Relaxed point defects in HfNi4Zn (F-43m)

Each is one defect in a periodic cell, named by the atoms that it adds and removes. Nearby atoms may have rearranged, and its site needn't be the most stable one. Unless it was free, the lattice is the bulk crystal's, which may come from another functional.

One Hf vacancy (Hf7Ni32Zn8), relaxed in r2SCAN:
47
Lattice="6.6848 0 -6.6848 -6.6848 -6.6848 0 0 6.6848 -6.6848" pbc="T T T"
Hf 3.342 3.342 -13.315
Zn 1.468 1.468 -11.901
Zn 5.217 5.217 -11.901
Ni 4.168 2.517 -10.853
Ni 2.517 4.168 -10.853
Ni 0.844 -0.844 -10.838
Ni -0.844 0.844 -10.838
Hf 3.342 0.055 -10.027
Hf 0.055 3.342 -10.027
Hf 6.63 3.342 -10.027
Hf 3.342 6.63 -10.027
Ni -0.833 -0.833 -9.203
Ni 0.833 0.833 -9.203
Ni 2.517 2.517 -9.202
Ni 4.168 4.168 -9.202
Zn 1.683 -1.683 -8.368
Zn -1.683 1.683 -8.368
Zn 5.217 1.468 -8.153
Zn 1.468 5.217 -8.153
Ni 0.844 -4.153 -7.529
Ni -0.833 -2.518 -7.518
Ni -2.518 -0.833 -7.518
Ni 4.153 -0.844 -7.529
Ni -4.153 0.844 -7.529
Ni 2.518 0.833 -7.518
Ni 0.833 2.518 -7.518
Ni -0.844 4.153 -7.529
Hf 0 0 -6.685
Hf 3.342 3.342 -6.74
Ni 0.833 -2.518 -5.852
Ni 2.518 -0.833 -5.852
Ni -2.518 0.833 -5.852
Ni -0.833 2.518 -5.852
Ni -0.844 -4.153 -5.841
Ni -4.153 -0.844 -5.841
Ni 4.153 0.844 -5.841
Ni 0.844 4.153 -5.841
Zn -1.683 -1.683 -5.001
Zn 1.683 1.683 -5.001
Ni -2.514 -4.171 -4.171
Ni -4.171 -2.514 -4.171
Ni 0.833 -0.833 -4.166
Ni -0.833 0.833 -4.166
Ni -4.171 -4.171 -2.514
Ni -2.514 -2.514 -2.514
Ni -0.844 -0.844 -2.532
Ni 0.844 0.844 -2.532

One Ni vacancy (Hf8Ni31Zn8), relaxed in r2SCAN:
47
Lattice="6.6848 0 -6.6848 -6.6848 -6.6848 0 0 6.6848 -6.6848" pbc="T T T"
Hf 3.348 3.348 -13.358
Zn 1.669 1.669 -11.701
Zn 5.012 5.012 -11.697
Ni 0.824 -0.834 -10.858
Ni -0.834 0.824 -10.858
Ni 4.203 2.564 -10.806
Ni 2.564 4.203 -10.806
Hf 3.348 0.011 -10.022
Hf 0.011 3.348 -10.022
Ni -0.867 -0.867 -9.217
Ni 0.833 0.833 -9.205
Ni 2.564 2.564 -9.167
Zn 1.673 -1.673 -8.358
Zn -1.673 1.673 -8.358
Zn 5.012 1.672 -8.358
Zn 1.672 5.012 -8.358
Ni -0.867 -2.532 -7.552
Ni -2.532 -0.867 -7.552
Ni 0.824 -4.173 -7.519
Ni 4.173 -0.829 -7.513
Ni -4.173 0.824 -7.519
Ni 2.514 0.831 -7.52
Ni 0.831 2.514 -7.52
Ni -0.829 4.173 -7.513
Hf -3.34 -3.34 -6.682
Hf -0.005 -0.005 -6.69
Ni -0.834 -4.173 -5.861
Ni 0.833 -2.52 -5.851
Ni -4.173 -0.834 -5.861
Ni 2.514 -0.835 -5.854
Ni -2.52 0.833 -5.851
Ni 4.166 0.831 -5.854
Ni -0.835 2.514 -5.854
Ni 0.831 4.166 -5.854
Zn -1.673 -1.673 -5.011
Zn 1.667 1.667 -5.018
Ni -2.512 -4.172 -4.172
Ni -4.172 -2.512 -4.172
Ni 0.831 -0.835 -4.17
Ni -0.835 0.831 -4.17
Hf -3.34 -6.682 -3.34
Hf -6.682 -3.34 -3.34
Ni -4.172 -4.172 -2.512
Ni -2.511 -2.511 -2.511
Ni -0.829 -0.829 -2.512
Ni 0.831 0.831 -2.519
Hf -6.684 -6.684 0.001

One Zn vacancy (Hf8Ni32Zn7), relaxed in r2SCAN:
47
Lattice="6.6848 0 -6.6848 -6.6848 -6.6848 0 0 6.6848 -6.6848" pbc="T T T"
Hf 0.064 0.064 -13.305
Hf 3.278 3.278 -13.305
Zn 5.014 5.014 -11.732
Ni 0.821 -0.842 -10.848
Ni -0.842 0.821 -10.848
Ni 4.185 2.521 -10.848
Ni 2.521 4.185 -10.848
Hf 3.278 0.064 -10.091
Hf 0.064 3.278 -10.091
Hf -0.002 -3.34 -10.025
Hf -3.34 -0.002 -10.025
Ni -0.831 -0.831 -9.196
Ni 0.821 0.821 -9.185
Ni 2.521 2.521 -9.185
Ni 4.173 4.173 -9.196
Zn 1.705 -1.671 -8.356
Zn 5.014 1.638 -8.356
Zn -1.671 1.705 -8.356
Zn 1.638 5.014 -8.356
Ni 0.821 -4.163 -7.527
Ni -0.831 -2.511 -7.516
Ni -2.511 -0.831 -7.516
Ni 4.175 -0.833 -7.518
Ni -4.163 0.821 -7.527
Ni 2.514 0.829 -7.518
Ni 0.829 2.514 -7.518
Ni -0.833 4.175 -7.518
Hf -3.34 -3.34 -6.687
Hf -0.002 -0.002 -6.687
Ni -0.842 -4.163 -5.864
Ni 0.821 -2.5 -5.864
Ni -4.163 -0.842 -5.864
Ni 2.514 -0.833 -5.856
Ni -2.5 0.821 -5.864
Ni 4.176 0.829 -5.856
Ni -0.833 2.514 -5.856
Ni 0.829 4.176 -5.856
Zn -1.671 -1.671 -4.98
Zn 1.671 1.671 -5.014
Ni -2.509 -4.171 -4.171
Ni -4.171 -2.509 -4.171
Ni 0.829 -0.833 -4.171
Ni -0.833 0.829 -4.171
Ni -4.171 -4.171 -2.509
Ni -2.509 -2.509 -2.509
Ni -0.833 -0.833 -2.509
Ni 0.829 0.829 -2.509
